Y3PdIn5 (P-62m)

The starting structure is a guess, made by putting other elements into another crystal's structure, and relaxing or resizing it with learned potentials.

We optimised the atoms and lattice with plane-wave r2SCAN in our DFT code, keeping the symmetry. For comparison we relaxed it with the hybrid HSE06 (our DFT code), PBEsol (our DFT code) and the machine-learned potential PET-MAD-S 1.6.

Computing times, on virtual CPUs of a shared AMD EPYC server
Method | k-points | One run
r2SCAN (our DFT code) | 5×5×7 | 55 s on 1 CPU
r2SCAN (VASP) | 5×5×7 | not given
PBEsol (our DFT code) | 5×5×7 | 28 s on 1 CPU
r2SCAN+SOC (our DFT code) | 5×5×7 | 56 s on 2 CPUs
HISS (our DFT code) | 5×5×7 | 51 s on 6 CPUs
HSE06 (our DFT code) | 5×5×7 | 51 s on 6 CPUs
PET-MAD-S 1.6 | n/a | under 1 s on 1 CPU
PBEsol+DMFT (w2dynamics) | 8×6×6 | not given
One run is the wall time to compute the 9-atom cell from scratch, at fixed geometry with those k-points, plus any analysis of its bands, orbitals and charges, which differs between methods. DMFT's k-points and times are for primitive cells, which can have fewer atoms, and one run covers its bands and all the iterations of its loop.

HSE06 tends to make a metal's bands too wide and its moments too large, so a GGA is often nearer to measurement. The density of states is a broadened average over interpolated bands, and can be 20% or more from the value at the Fermi level itself. The k-mesh alone can make changes of about 3% in the density of states, so its trend here is hardly resolved.

The crystal is hexagonal (P-62m). Its primitive cell in extended XYZ format, in Å:
9
Lattice="6.4531 0 -3.7257 -6.4531 0 -3.7257 0 4.4948 0" pbc="T T T"
Y -3.852 0 -2.224
Y 3.852 0 -2.224
Y 0 0 -3.003
Pd 0 0 0
In 2.151 2.247 -3.726
In -2.151 2.247 -3.726
In -1.544 2.247 -0.891
In 1.544 2.247 -0.891
In 0 2.247 -5.669

Property | r2SCAN | HSE06 | PBEsol | PET-MAD-S 1.6
Formation energy (eV/atom) | −0.736 | −0.755 | −0.660 | −0.743
Volume per atom (Å³) | 24.01 | 24.00 | 23.28 | 24.13
Bulk modulus (GPa) | n/a | 76 | 79 | 74
Density of states at E_F (states/eV per atom) | 0.29 | 0.25 | 0.31 | n/a
Shear modulus (GPa) | n/a | 51 | 48 | 41
Debye temperature from elasticity (K) | n/a | 302 | 294 | 272
Highest phonon at Γ (cm⁻¹) | n/a | 170 | 171 | 167

It has no band gap in r2SCAN, and the states at the Fermi level are mainly Y d and In p. It has none in HISS or HSE06 either. Dynamical mean-field theory (PBEsol+DMFT in w2dynamics; U = 5.1 eV and J = 0.7 eV on Pd d) describes the paramagnet at 600 K. Such results depend on U and J. The paramagnet is a Fermi liquid. It has a mass enhancement of 1.0 and no large unscreened d moment.

At 0 K, PBEsol finds no imaginary vibration at the zone centre.